Relaxed point defects in NaGaSi2O6 (C2/c)

Each is one defect in a periodic cell, named by the atoms that it adds and removes. Nearby atoms may have rearranged, and its site needn't be the most stable one. Unless it was free, the lattice is the bulk crystal's, which may come from another functional.

Ga in place of one O atom (Ga9Na8O47Si16, charge -3), loosely relaxed in r2SCAN:
80
Lattice="-9.5657 0 0.0049 -1.6037 8.6965 5.0266 1.6037 8.6965 -5.0266" pbc="T T T"
O 0.217 8.638 -4.966
O -2.269 8.069 -4.349
Si -0.73 7.916 -3.839
Ga -3.573 9.558 -3.78
Na 1.125 10.515 -3.809
Si -6.392 7.794 -3.692
O -0.213 6.444 -3.521
O -4.869 10.83 -3.408
O -4.841 7.946 -3.205
O -7.353 8.273 -2.465
O -0.606 8.788 -2.443
O -3.138 9.268 -1.858
O -7.924 5.028 -1.816
O -2.906 6.602 -1.57
Ga -7.129 11.51 -1.578
Na -4.435 2.607 -1.283
Si -6.347 4.941 -1.302
Na -9.102 6.938 -1.298
Ga -4.41 7.704 -1.258
Si -1.619 9.435 -1.325
Si -6.315 13.976 -1.302
Ga -9.161 3.545 -1.247
Si -2.433 5.12 -1.211
Si -7.126 9.37 -1.205
Na -4.286 11.198 -1.246
Ga 0.269 12.064 -1.209
Si -2.423 13.812 -1.199
O -1.072 2.274 -1.014
O -5.736 6.395 -0.967
O -1.283 10.94 -0.943
O -5.733 15.451 -0.904
O -0.898 5.051 -0.716
O -0.884 13.673 -0.685
O -5.579 9.077 -0.641
O -3.462 4.454 -0.13
O -3.379 13.09 -0.077
O -8.14 0.089 0.016
O -8.149 8.81 -0.019
O -6.326 4.126 0.115
O -1.422 8.572 0.059
O -6.233 13.407 0.277
O -8.757 3.739 0.618
O -3.911 7.937 0.728
O -8.567 6.491 0.834
Si -7.141 12.146 0.937
O -8.825 12.31 0.856
O -8.563 15.087 0.868
O -3.71 2.094 0.957
O -3.725 10.74 0.974
Si -2.369 7.873 1.197
Ga -5.197 9.494 1.222
Si -3.249 3.593 1.261
Ga -9.939 5.212 1.307
Na -5.297 6.016 1.259
Si -8.009 7.889 1.328
Na -0.414 10.411 1.28
Si -3.239 12.223 1.319
Ga -9.918 13.825 1.277
Na -5.045 14.89 1.259
Si -7.301 3.542 1.465
O -1.858 6.422 1.536
O -6.487 10.776 1.609
O -1.716 3.756 1.681
O -6.447 7.983 1.829
O -1.707 12.353 1.844
O -4.175 4.272 2.428
O -4.188 12.944 2.432
O -6.841 4.83 2.501
O -8.938 8.583 2.49
O -2.208 8.781 2.571
O -7.093 12.932 2.561
O -9.406 5.525 3.117
O -4.711 9.345 3.196
O -4.489 6.612 3.529
O -9.441 10.88 3.493
Si -3.166 9.498 3.687
Na -1.328 6.954 3.801
Ga -5.944 7.872 3.751
Si -8.816 9.471 3.874
O -7.255 9.431 4.356

Ga in place of one O atom (Ga9Na8O47Si16, charge +2, atomic moments summing to 0.8 μB), loosely relaxed in r2SCAN:
80
Lattice="-9.5657 0 0.0049 -1.6037 8.6965 5.0266 1.6037 8.6965 -5.0266" pbc="T T T"
O -2.271 8.052 -4.382
Si -0.722 7.932 -3.882
Si -6.319 7.814 -3.788
Ga -3.561 9.509 -3.813
Na 0.984 10.394 -3.818
O -0.24 6.476 -3.454
O -5.013 10.752 -3.505
O -4.784 7.952 -3.248
O -7.292 8.567 -2.679
O -0.524 8.889 -2.543
O -2.652 12.938 -2.491
O -5.457 4.366 -2.35
O -5.671 12.841 -2.282
O -3.059 9.296 -1.898
O -7.948 5.053 -1.761
O -7.986 13.924 -1.813
O -2.869 6.568 -1.575
Ga -7.126 11.48 -1.461
Si -1.524 9.458 -1.379
Na -4.287 2.594 -1.275
Si -6.396 5.169 -1.265
Ga -4.265 7.777 -1.301
Na -4.025 11.261 -1.329
Si -6.45 13.966 -1.294
Ga 0.371 3.487 -1.234
Na 0.248 6.924 -1.209
Si -6.975 9.152 -1.215
Ga 0.118 12.334 -1.198
Si -2.434 5.096 -1.147
Si -2.513 13.876 -1.134
O -1.05 2.249 -0.979
O -5.82 6.642 -1.02
O -1.124 10.947 -0.95
O -5.732 15.307 -0.957
O -5.459 9.26 -0.7
O -0.885 4.978 -0.635
O -0.962 13.767 -0.611
O -8.062 8.646 -0.145
O -3.44 4.508 0.002
O -1.335 8.539 -0.024
O -6.421 12.909 0.019
O -3.461 13.204 0.02
O -1.37 17.25 -0.033
O -6.273 4.382 0.187
O -3.854 7.999 0.651
O -8.777 3.585 0.753
O -8.815 12.31 0.78
O -3.733 10.794 0.936
O -3.786 2.126 0.981
O -8.482 6.39 1.047
O -8.499 15.047 0.966
Si -2.308 7.909 1.141
Si -7.199 3.498 1.173
Na -5.065 6.146 1.225
Ga -5.122 9.525 1.24
Na -5.004 14.791 1.229
Ga -0.433 5.217 1.27
Si -7.956 7.873 1.327
Na -0.548 10.431 1.311
Si -7.267 12.227 1.301
Ga -0.444 13.913 1.34
Si -3.299 3.59 1.36
O -6.624 10.773 1.443
Si -3.259 12.254 1.368
O -1.835 6.449 1.545
O -6.4 8.007 1.81
O -1.744 3.716 1.87
O -1.709 12.398 1.867
O -8.895 8.688 2.376
O -2.161 8.851 2.488
O -4.234 12.869 2.529
O -4.691 9.387 3.15
O -4.564 6.637 3.472
Si -3.134 9.485 3.639
O -9.329 10.97 3.558
Ga -5.944 7.916 3.743
Na -1.387 6.998 3.802
Si -8.771 9.491 3.807
O -7.211 9.398 4.307
O -9.688 8.673 4.884

Ga in place of one O atom (Ga9Na8O47Si16, charge +4, atomic moments summing to 0.7 μB), loosely relaxed in r2SCAN:
80
Lattice="-9.5657 0 0.0049 -1.6037 8.6965 5.0266 1.6037 8.6965 -5.0266" pbc="T T T"
O -2.257 7.986 -4.409
Si -0.695 7.882 -3.881
Si -6.337 7.763 -3.823
Ga -3.465 9.37 -3.766
Na 0.892 10.412 -3.783
O -0.248 6.425 -3.464
O -4.785 7.929 -3.258
O -5.404 10.688 -3.209
O -7.208 8.728 -2.809
O -0.525 8.813 -2.541
O -2.634 12.882 -2.448
O -5.437 4.295 -2.332
O -5.473 13.047 -2.344
Si -6.41 9.933 -2.074
O -3.022 9.356 -1.864
O -7.927 4.989 -1.759
O -8.018 13.707 -1.824
O -2.934 6.577 -1.545
O -7.557 10.943 -1.528
Si -6.474 13.844 -1.353
Na -4.308 2.595 -1.25
Ga -4.388 7.726 -1.275
Si -1.471 9.39 -1.345
Na -4.005 11.342 -1.274
Ga 0.259 12.333 -1.297
Ga 0.363 3.525 -1.198
Si -6.383 5.061 -1.226
Na -9.094 6.96 -1.187
Si -2.467 5.108 -1.137
Si -2.486 13.846 -1.116
O -1.02 2.236 -1.006
O -5.819 6.522 -0.937
O -5.511 9.384 -0.851
O -0.755 10.768 -0.837
O -0.906 5.007 -0.656
O -0.934 13.68 -0.596
O -3.45 4.472 0.012
O -1.348 8.453 -0.004
O -3.446 13.211 0.044
O -1.394 17.24 -0.04
O -6.274 4.153 0.176
Ga -8.128 10.154 0.161
O -6.264 13.325 0.167
O -3.911 8.01 0.625
O -8.642 12.175 0.632
O -8.836 3.659 0.769
O -3.667 10.789 0.95
O -3.886 2.108 0.99
O -8.579 6.453 1.015
O -8.533 14.995 1.024
Si -2.359 7.831 1.129
Ga -5.074 9.519 1.136
Ga -0.497 5.186 1.233
Na -5.073 6.064 1.235
O -6.586 10.835 1.238
Si -7.111 12.4 1.209
Si -7.307 3.562 1.27
Na -4.931 14.79 1.287
Si -3.33 3.557 1.365
Si -3.254 12.275 1.391
Ga -0.476 13.875 1.357
Na -0.952 10.366 1.516
O -1.931 6.363 1.567
O -6.386 8.04 1.792
O -1.771 3.623 1.865
O -1.697 12.411 1.879
Si -7.905 7.485 2.005
O -8.835 8.787 2.344
O -2.205 8.756 2.489
O -4.246 12.869 2.539
O -4.679 9.436 3.113
O -4.581 6.601 3.477
O -7.629 6.733 3.529
Si -3.118 9.478 3.635
O -9.376 10.957 3.623
Ga -5.798 8.011 3.722
Na -1.439 6.92 3.812
Si -8.78 9.509 3.84
O -7.224 9.404 4.385
O -9.654 8.53 4.796

Ga in place of one O atom (Ga9Na8O47Si16, charge -2, atomic moments summing to 0.5 μB), loosely relaxed in r2SCAN:
80
Lattice="-9.5657 0 0.0049 -1.6037 8.6965 5.0266 1.6037 8.6965 -5.0266" pbc="T T T"
O -2.286 8.043 -4.345
Si -0.74 7.91 -3.851
Na 1.058 10.469 -3.871
Ga -3.572 9.541 -3.777
Si -6.386 7.796 -3.689
O -0.205 6.447 -3.519
O -4.872 10.831 -3.43
O -4.84 7.95 -3.194
O -7.352 8.279 -2.466
O -0.602 8.8 -2.464
O -5.414 4.354 -2.371
O -3.131 9.28 -1.856
O -7.911 5.034 -1.815
Ga -7.176 11.467 -1.765
O -2.925 6.59 -1.577
Na -4.431 2.586 -1.254
Ga -9.16 3.53 -1.254
Na -9.14 6.95 -1.296
Si -1.605 9.441 -1.333
Na -4.281 11.21 -1.252
Si -6.328 13.932 -1.345
Si -6.369 5.032 -1.236
Si -2.436 5.117 -1.206
Ga -4.39 7.737 -1.246
Si -7.116 9.351 -1.198
Ga 0.262 12.096 -1.24
Si -2.422 13.813 -1.188
O -1.069 2.267 -1.032
O -5.772 6.477 -0.912
O -1.25 10.941 -0.942
O -5.73 15.371 -0.864
O -0.895 5.042 -0.717
O -0.875 13.667 -0.67
O -5.571 9.124 -0.626
O -3.457 4.449 -0.118
O -3.379 13.099 -0.065
O -8.15 0.077 0.013
O -1.411 8.564 0.044
O -8.143 8.827 -0.011
O -1.406 17.319 0.035
O -6.299 4.149 0.119
O -6.263 13.208 0.188
O -8.74 3.737 0.606
O -3.907 7.951 0.721
O -8.555 6.488 0.823
O -8.764 12.318 0.891
O -8.523 15.063 0.89
O -3.714 2.086 0.959
O -3.733 10.747 0.979
Si -2.362 7.874 1.186
Ga -5.192 9.501 1.24
Si -7.162 12.273 1.197
Na -5.108 14.817 1.249
Si -3.251 3.585 1.27
Ga -9.945 5.222 1.28
Na -5.251 6.051 1.29
Si -8.013 7.889 1.328
Na -9.967 10.41 1.272
Si -3.229 12.223 1.325
Ga -9.93 13.844 1.278
Si -7.266 3.555 1.421
O -1.864 6.416 1.521
O -6.532 10.826 1.531
O -1.714 3.744 1.697
O -6.457 8.001 1.848
O -1.688 12.358 1.836
O -4.168 4.262 2.445
O -4.189 12.934 2.437
O -6.83 4.818 2.482
O -8.948 8.568 2.492
O -2.208 8.78 2.558
O -9.417 5.515 3.098
O -4.729 9.358 3.186
O -4.489 6.611 3.529
O -9.412 10.885 3.49
Si -3.175 9.493 3.666
Na -1.323 6.961 3.802
Ga -5.967 7.843 3.768
Si -8.822 9.459 3.873
O -7.259 9.399 4.353

Ga in place of one Na atom (Ga9Na7O48Si16, charge +2), loosely relaxed in r2SCAN:
80
Lattice="-9.5657 0 0.0049 -1.6037 8.6965 5.0266 1.6037 8.6965 -5.0266" pbc="T T T"
O 0.165 8.957 -4.675
O -2.318 8.018 -4.324
Si -6.385 7.83 -3.717
Si -0.798 7.932 -3.74
Ga -3.61 9.504 -3.741
O -0.169 6.483 -3.587
O -5.037 10.751 -3.473
O -4.848 7.985 -3.187
O -5.394 4.466 -2.522
O -7.39 8.352 -2.536
O -0.69 8.68 -2.299
O -7.942 10.728 -2.004
O -7.886 5.047 -1.887
O -7.919 13.635 -1.915
O -3.173 9.381 -1.789
O -2.928 6.624 -1.504
Si -6.328 5.143 -1.362
Si -6.357 13.807 -1.378
Ga -9.101 3.576 -1.348
Na -9.11 6.937 -1.288
Si -7.257 9.38 -1.278
Ga 0.334 12.197 -1.272
Na -4.494 2.596 -1.248
Si -2.409 5.156 -1.182
Ga -4.389 7.848 -1.237
Si -1.634 9.489 -1.244
Na -4.396 11.303 -1.244
Si -2.412 13.88 -1.189
O -1.071 10.966 -1.001
O -5.844 15.265 -0.994
O -5.798 6.585 -0.948
O -0.925 2.264 -0.792
O -0.839 5.025 -0.663
O -5.725 9.421 -0.724
O -0.843 13.729 -0.726
O -3.375 4.414 -0.087
O -3.356 13.141 -0.075
O -8.205 0.14 0.008
O -6.251 4.209 -0.005
O -8.196 8.871 -0.039
O -6.206 12.859 -0.042
O -1.494 8.706 0.191
O -8.685 12.302 0.601
O -8.752 3.518 0.703
O -3.983 8.042 0.725
O -8.519 6.476 0.949
O -8.456 15.067 0.86
O -3.816 2.084 0.986
O -3.755 10.794 1.009
Ga -0.508 2.079 1.126
Si -7.135 3.507 1.166
Ga -0.413 5.324 1.226
Si -7.138 12.238 1.152
Ga -9.935 13.905 1.192
Si -3.299 3.549 1.294
Na -5.261 6.116 1.281
Si -2.44 7.929 1.265
Si -8.019 7.955 1.338
Ga -5.212 9.565 1.263
Na -9.932 10.445 1.257
Si -3.215 12.267 1.307
Na -5.199 14.77 1.255
O -1.886 6.449 1.554
O -6.63 10.787 1.559
O -1.674 3.526 1.726
O -1.65 12.363 1.806
O -6.469 8.058 1.855
O -4.146 4.327 2.434
O -7.006 4.444 2.499
O -8.995 8.587 2.493
O -4.128 12.978 2.461
O -2.287 8.73 2.719
O -4.738 9.444 3.276
O -4.53 6.665 3.525
O -9.343 10.953 3.489
Na -10.678 6.933 3.73
Ga -6.021 7.852 3.792
Si -3.209 9.52 3.791
Si -8.833 9.486 3.868
O -7.285 9.343 4.375

Ga in place of one Na atom (Ga9Na7O48Si16, charge +1, atomic moments summing to 0.8 μB), loosely relaxed in r2SCAN:
80
Lattice="-9.5657 0 0.0049 -1.6037 8.6965 5.0266 1.6037 8.6965 -5.0266" pbc="T T T"
O -2.346 7.994 -4.346
Si -0.792 7.866 -3.843
Ga -3.599 9.51 -3.766
Ga 1.188 10.775 -3.786
Si -6.411 7.874 -3.69
O -0.268 6.4 -3.478
O -5.023 10.777 -3.481
O -4.858 7.998 -3.185
O -5.41 4.456 -2.48
O -7.366 8.502 -2.519
O -0.648 8.754 -2.466
O -7.932 13.713 -1.867
O -7.918 5.031 -1.839
O -3.144 9.379 -1.834
O -7.8 10.91 -1.696
O -2.955 6.606 -1.517
Na -4.436 2.599 -1.256
Ga 0.415 3.528 -1.312
Si -6.358 5.15 -1.34
Na -9.152 6.976 -1.277
Ga -4.397 7.856 -1.253
Si -1.586 9.485 -1.344
Si -6.372 13.839 -1.348
Si -2.42 5.145 -1.183
Si -7.221 9.462 -1.203
Na -4.39 11.293 -1.249
Ga 0.359 12.225 -1.224
Si -2.433 13.847 -1.191
O -5.825 6.602 -0.961
O -1.043 10.953 -1.011
O -5.849 15.298 -0.987
O -0.993 2.21 -0.819
O -0.859 5.018 -0.663
O -5.675 9.409 -0.687
O -0.873 13.732 -0.69
O -3.372 4.415 -0.068
O -3.373 13.121 -0.068
O -8.16 0.074 -0.035
O -6.233 4.247 0.033
O -8.177 8.849 -0.03
O -6.23 12.929 0.015
O -1.442 17.201 0.018
O -1.438 8.622 0.051
O -8.734 3.611 0.71
O -3.952 8.033 0.682
O -8.719 12.339 0.669
O -3.772 2.073 0.977
O -8.526 6.468 0.952
O -3.769 10.79 0.984
O -8.533 15.107 0.96
Si -7.134 3.541 1.188
Ga -0.417 5.306 1.246
Si -2.397 7.936 1.18
Na -0.405 10.418 1.248
Si -7.162 12.254 1.179
Ga -0.417 13.899 1.245
Si -3.259 3.539 1.308
Na -5.217 6.109 1.262
Si -8.01 7.937 1.337
Ga -5.204 9.556 1.262
Si -3.233 12.252 1.318
Na -5.221 14.78 1.262
O -1.874 6.465 1.548
O -6.637 10.796 1.542
O -1.658 3.614 1.784
O -6.457 8.036 1.839
O -1.675 12.333 1.829
O -4.153 4.275 2.446
O -7.017 4.446 2.547
O -8.973 8.602 2.475
O -4.158 12.959 2.465
O -2.234 8.833 2.556
O -4.735 9.41 3.212
O -4.583 6.604 3.481
O -9.356 10.948 3.508
Si -3.187 9.457 3.723
Na -1.232 6.976 3.781
Ga -6.011 7.853 3.777
Si -8.822 9.482 3.86
O -7.265 9.376 4.354

Ga in place of one Si atom (Ga9Na8O48Si15, charge -3), loosely relaxed in r2SCAN:
80
Lattice="-9.5657 0 0.0049 -1.6037 8.6965 5.0266 1.6037 8.6965 -5.0266" pbc="T T T"
O 0.081 8.641 -4.933
O -2.394 7.925 -4.327
Na 1.201 10.455 -3.907
Si -0.835 7.856 -3.833
Ga -3.584 9.457 -3.783
O -4.849 10.788 -3.701
Si -6.527 8.016 -3.628
O -0.273 6.401 -3.524
O -4.954 8.032 -3.147
O -7.466 8.817 -2.609
O -5.409 4.543 -2.428
O -0.712 8.674 -2.413
O -6.242 11.811 -2.044
O -7.895 13.711 -1.883
O -7.95 5.019 -1.845
O -3.175 9.302 -1.841
O -3.111 6.578 -1.461
Si -6.272 13.548 -1.461
Na -8.826 7.156 -1.357
Ga -9.155 3.501 -1.265
Si -6.417 5.128 -1.272
Si -1.641 9.423 -1.3
Ga -9.051 11.974 -1.283
Si -2.465 5.145 -1.188
Ga -4.564 7.908 -1.185
Ga -7.316 10.113 -1.196
Na -4.262 11.171 -1.225
Si -2.39 13.785 -1.207
Na -4.639 2.582 -1.111
O -1.051 2.219 -1.038
O -1.181 10.916 -0.992
O -5.972 6.626 -0.925
O -5.853 15.101 -0.913
O -0.91 5.028 -0.707
O -0.847 13.69 -0.694
O -5.63 9.429 -0.565
O -3.377 4.32 -0.1
O -3.344 13.025 -0.109
O -8.227 0.145 -0.028
O -6.256 4.162 0.003
O -1.531 8.596 0.108
O -8.303 8.981 0.099
O -6.218 12.946 0.139
O -8.703 3.665 0.623
O -3.999 7.951 0.744
O -8.665 6.518 0.848
O -8.732 12.403 0.787
O -3.695 1.996 0.993
O -8.646 15.235 1.043
O -3.779 10.764 1.086
Ga -9.952 5.177 1.236
Na -5.221 6.064 1.236
Si -2.45 7.831 1.219
Na -9.93 10.405 1.208
Ga -0.416 13.876 1.227
Si -3.195 3.48 1.307
Si -8.106 7.946 1.305
Ga -5.297 9.537 1.299
Si -3.237 12.239 1.334
Si -7.172 12.298 1.261
Na -5.424 14.785 1.314
Si -7.182 3.54 1.375
O -1.904 6.366 1.523
O -6.669 10.84 1.682
O -1.646 3.6 1.771
O -1.683 12.34 1.83
O -6.545 7.99 1.856
O -6.822 4.947 2.24
O -4.128 4.229 2.422
O -4.174 13.044 2.401
O -9.048 8.467 2.562
O -2.298 8.67 2.626
O -4.804 9.345 3.214
O -9.352 10.9 3.422
O -4.551 6.557 3.514
Si -3.253 9.459 3.693
Na -10.614 6.887 3.754
Ga -6.122 7.663 3.752
Si -8.847 9.448 3.857
O -7.294 9.246 4.333

Ga in place of one Si atom (Ga9Na8O48Si15, charge -1), loosely relaxed in r2SCAN:
80
Lattice="-9.5657 0 0.0049 -1.6037 8.6965 5.0266 1.6037 8.6965 -5.0266" pbc="T T T"
O 0.133 8.655 -4.956
O -2.347 8.007 -4.332
Si -0.785 7.901 -3.835
Na -8.339 10.422 -3.779
Si -6.457 7.867 -3.666
Ga -3.614 9.538 -3.748
O -0.229 6.436 -3.532
O -5.043 10.789 -3.477
O -4.894 8.015 -3.168
O -7.506 8.424 -2.589
O -5.401 4.437 -2.486
O -0.664 8.747 -2.434
O -7.902 5.018 -1.858
O -7.918 13.808 -1.857
O -3.143 9.4 -1.848
O -7.713 11.162 -1.698
O -2.973 6.631 -1.531
Na -4.445 2.595 -1.255
Ga 0.395 3.5 -1.289
Si -6.352 5.119 -1.343
Na -9.052 7.004 -1.28
Si -1.599 9.503 -1.33
Ga 0.39 12.219 -1.309
Si -6.369 13.843 -1.35
Si -2.412 5.172 -1.21
Ga -4.422 7.865 -1.219
Na -4.456 11.282 -1.232
Si -2.418 13.836 -1.206
Ga -7.25 9.54 -1.143
O -1.055 2.271 -1.007
O -5.823 6.567 -0.958
O -1.048 10.967 -1.019
O -5.798 15.279 -0.952
O -0.856 5.06 -0.714
O -0.861 13.732 -0.715
O -5.524 9.344 -0.611
O -3.37 4.42 -0.115
O -3.35 13.072 -0.1
O -8.202 0.128 0.019
O -6.212 4.207 0.022
O -6.211 12.95 0.027
O -1.509 8.671 0.078
O -8.36 8.867 0.132
O -8.717 3.667 0.637
O -3.955 7.937 0.746
O -8.718 12.354 0.666
O -8.484 15.082 0.901
O -3.786 2.109 0.97
O -8.495 6.41 0.974
O -3.74 10.777 1.039
Si -7.177 3.545 1.173
Ga -0.396 5.203 1.227
Si -2.398 7.898 1.2
Na -9.908 10.408 1.22
Si -7.163 12.248 1.155
Ga -9.952 13.892 1.227
Si -3.231 3.572 1.289
Na -5.298 6.099 1.285
Ga -5.201 9.522 1.259
Si -3.205 12.249 1.318
Na -5.26 14.8 1.271
Si -8.067 7.9 1.387
O -1.812 6.451 1.509
O -6.622 10.798 1.529
O -1.681 3.697 1.775
O -1.648 12.363 1.811
O -6.499 8.026 1.876
O -4.172 4.312 2.407
O -4.145 13.023 2.411
O -7.018 4.459 2.532
O -9.017 8.463 2.604
O -2.258 8.752 2.601
O -4.764 9.388 3.203
O -4.568 6.606 3.516
O -9.36 10.911 3.462
Na -10.749 6.976 3.748
Si -3.206 9.503 3.698
Ga -6.009 7.851 3.789
Si -8.848 9.459 3.893
O -7.284 9.374 4.378

Si in place of one O atom (Ga8Na8O47Si17, charge +2), loosely relaxed in r2SCAN:
80
Lattice="-9.5657 0 0.0049 -1.6037 8.6965 5.0266 1.6037 8.6965 -5.0266" pbc="T T T"
O -6.67 9.005 -4.759
O -2.31 7.985 -4.395
Si -0.737 7.91 -3.888
Ga -3.566 9.497 -3.775
Na 1.193 10.407 -3.807
Si -6.428 7.9 -3.576
O -4.974 10.727 -3.57
O -0.216 6.458 -3.527
O -4.827 7.961 -3.206
O -2.574 12.922 -2.573
O -0.554 8.812 -2.535
O -5.407 12.945 -2.455
O -5.39 4.394 -2.44
O -7.342 8.49 -2.354
O -3.053 9.321 -1.885
O -7.935 13.716 -1.857
O -7.885 5.034 -1.842
O -7.609 11.053 -1.667
O -2.918 6.588 -1.537
Si -1.51 9.446 -1.372
Na -4.099 11.325 -1.411
Si -6.379 13.697 -1.429
Ga -9.149 3.52 -1.271
Si -6.344 5.143 -1.319
Ga -4.34 7.82 -1.304
Ga 0.386 12.161 -1.298
Na -4.472 2.604 -1.226
Si -2.415 5.117 -1.189
Na -9.098 6.978 -1.211
Si -7.052 9.608 -1.185
Si -2.421 13.871 -1.233
O -1.035 2.272 -1.053
O -5.771 6.587 -0.974
O -1 10.905 -0.973
O -5.436 9.479 -0.78
O -0.857 5.016 -0.699
O -0.882 13.718 -0.707
O -3.375 4.415 -0.066
O -3.399 13.261 -0.066
O -6.206 4.244 0.048
O -1.368 8.519 -0.011
O -6.188 13.16 0.09
O -8.708 3.637 0.646
O -3.908 8.003 0.641
O -8.694 12.384 0.631
O -3.758 2.059 0.932
Si -7.834 9.562 0.927
O -3.582 10.873 0.886
O -8.625 6.437 1.018
O -8.533 15.157 0.966
Si -7.156 3.47 1.132
Si -2.339 7.847 1.127
Ga -4.9 9.619 1.085
Si -7.166 12.385 1.147
Ga -0.475 5.12 1.219
Na -5.094 6.044 1.169
Ga -0.402 13.915 1.237
Si -3.233 3.519 1.307
O -6.61 10.82 1.344
Si -3.183 12.369 1.298
Na -5.099 14.813 1.292
Na -0.845 10.42 1.371
O -1.889 6.381 1.536
O -1.677 3.616 1.809
O -6.76 8.26 1.753
O -1.645 12.46 1.821
Si -8.141 7.392 2.181
O -4.187 12.951 2.438
O -2.25 8.808 2.465
O -9.269 8.163 3.043
O -4.739 9.436 3.052
O -4.574 6.632 3.366
O -7.402 6.568 3.495
O -9.374 10.873 3.481
Si -3.164 9.519 3.613
Na -1.4 6.944 3.832
Ga -5.847 7.976 3.763
Si -8.938 9.444 4.04
O -7.304 9.279 4.339
O -3.072 8.594 4.962

Si in place of one O atom (Ga8Na8O47Si17, charge +4), loosely relaxed in r2SCAN:
80
Lattice="-9.5657 0 0.0049 -1.6037 8.6965 5.0266 1.6037 8.6965 -5.0266" pbc="T T T"
O -2.282 8.042 -4.417
Si -0.729 7.966 -3.872
Si -6.362 7.707 -3.802
Ga -3.527 9.386 -3.778
Na 0.902 10.433 -3.778
O -0.32 6.512 -3.39
O -4.81 7.882 -3.267
O -5.408 10.637 -3.234
O -7.228 8.673 -2.779
O -0.552 8.938 -2.567
O -2.635 12.967 -2.466
O -5.505 4.223 -2.343
O -5.489 12.982 -2.327
Si -6.375 9.859 -2.085
O -3.082 9.303 -1.897
O -8.033 13.687 -1.823
O -7.96 4.989 -1.745
O -2.912 6.564 -1.566
O -7.479 10.892 -1.471
Si -1.536 9.474 -1.375
Si -6.482 13.842 -1.376
Ga -4.361 7.694 -1.29
Na -3.941 11.354 -1.301
Ga 0.138 12.379 -1.29
Na -4.332 2.592 -1.227
Ga 0.346 3.503 -1.2
Si -6.409 5.039 -1.225
Si -2.459 5.096 -1.15
Na -9.089 7.1 -1.129
Si -2.51 13.891 -1.112
O -1.066 2.259 -0.993
O -5.8 6.483 -0.96
O -1.063 10.954 -0.951
O -5.486 9.332 -0.856
O -0.903 4.997 -0.664
O -0.959 13.763 -0.555
O -1.41 17.253 -0.054
O -3.457 4.48 -0.003
O -1.368 8.53 -0.039
O -3.455 13.227 0.043
Si -7.938 10.228 0.098
O -6.295 4.13 0.175
O -6.285 13.387 0.172
O -8.58 11.998 0.506
O -3.899 7.986 0.623
O -8.85 3.625 0.775
O -3.693 10.79 0.921
O -3.961 2.151 1.015
O -8.545 6.415 0.999
O -8.564 14.935 1.048
Si -2.334 7.873 1.11
Ga -5.049 9.482 1.123
O -6.577 10.852 1.097
Ga -0.489 5.186 1.222
Na -5.098 6.086 1.231
Si -7.118 12.429 1.172
Si -7.322 3.528 1.27
Na -4.875 14.806 1.259
Si -3.353 3.584 1.363
Na -0.811 10.368 1.42
Si -3.261 12.262 1.375
Ga -0.589 13.973 1.42
O -1.878 6.413 1.548
O -6.41 8.086 1.792
O -1.786 3.651 1.853
O -1.697 12.414 1.859
Si -7.923 7.495 1.979
O -8.936 8.677 2.417
O -2.212 8.81 2.467
O -4.252 12.856 2.525
O -4.699 9.455 3.099
O -4.609 6.643 3.49
O -7.601 6.709 3.494
Si -3.134 9.498 3.621
O -9.416 10.92 3.622
Ga -5.84 8.036 3.716
Na -1.422 6.949 3.77
Si -8.84 9.462 3.853
O -7.27 9.396 4.378
O -9.702 8.509 4.846

Si in place of one O atom (Ga8Na8O47Si17, charge +6), loosely relaxed in r2SCAN:
80
Lattice="-9.5657 0 0.0049 -1.6037 8.6965 5.0266 1.6037 8.6965 -5.0266" pbc="T T T"
O -2.236 7.981 -4.346
Si -0.664 7.927 -3.929
Si -6.331 7.675 -3.803
Ga -3.549 9.271 -3.754
O -0.146 6.584 -3.311
O -4.811 7.859 -3.212
O -5.649 10.668 -3.149
O -0.24 11.903 -2.995
O -7.262 8.557 -2.751
O -0.575 9.013 -2.514
O -5.434 4.337 -2.354
O -2.594 12.946 -2.427
O -5.41 13.057 -2.362
Si 0.051 10.534 -2.156
Si -6.56 9.821 -1.995
O -7.908 13.799 -1.932
O -3.198 9.236 -1.811
O -7.916 4.969 -1.711
O -7.965 10.69 -1.723
O -2.988 6.548 -1.482
Na -4.349 2.598 -1.273
Na -4.113 11.356 -1.253
Si -6.365 13.876 -1.35
O -7.835 2.223 -1.245
Ga 0.338 3.583 -1.242
Si -6.359 4.996 -1.198
Na -8.678 7.107 -1.213
Ga -4.473 7.651 -1.182
Si -1.761 9.23 -1.159
Si -2.449 5.089 -1.134
Si -2.525 13.89 -1.091
O -1.053 2.324 -1.036
Ga -9.107 12.837 -0.981
O -5.891 6.485 -0.858
O -0.986 10.68 -0.894
O -5.636 9.373 -0.787
O -0.875 5.09 -0.691
O -0.979 13.834 -0.538
O -1.37 17.383 -0.001
O -3.337 4.376 0.058
O -1.357 8.328 0.079
O -6.298 13.245 0.123
O -3.449 13.226 0.063
O -6.25 4.057 0.185
Na -9.326 1.525 0.573
O -3.932 7.995 0.682
O -8.69 12.281 0.701
O -8.86 3.774 0.776
O -3.638 10.759 0.919
O -8.451 6.565 0.954
O -8.547 14.941 0.951
O -4.045 2.067 1.122
Ga -9.905 5.423 1.1
Si -2.413 7.776 1.241
Ga -5.16 9.588 1.159
Si -7.113 12.296 1.224
Si -7.336 3.558 1.279
Na -5.155 6.076 1.303
Na -4.987 14.729 1.33
Si -3.425 3.494 1.396
Na -0.479 10.433 1.407
O -6.511 10.85 1.391
Si -3.243 12.239 1.388
Ga -0.485 13.912 1.467
O -1.907 6.302 1.652
O -6.336 8.077 1.837
O -1.669 12.41 1.847
Si -7.847 7.561 2.025
O -8.84 8.777 2.392
O -2.2 8.773 2.528
O -4.208 12.866 2.542
O -4.692 9.492 3.151
O -4.553 6.666 3.535
O -7.564 6.757 3.541
Si -3.141 9.565 3.603
Ga -5.782 8.057 3.736
Na -1.438 7.05 3.833
Si -8.764 9.488 3.862
O -7.219 9.377 4.422
O -9.631 8.526 4.863
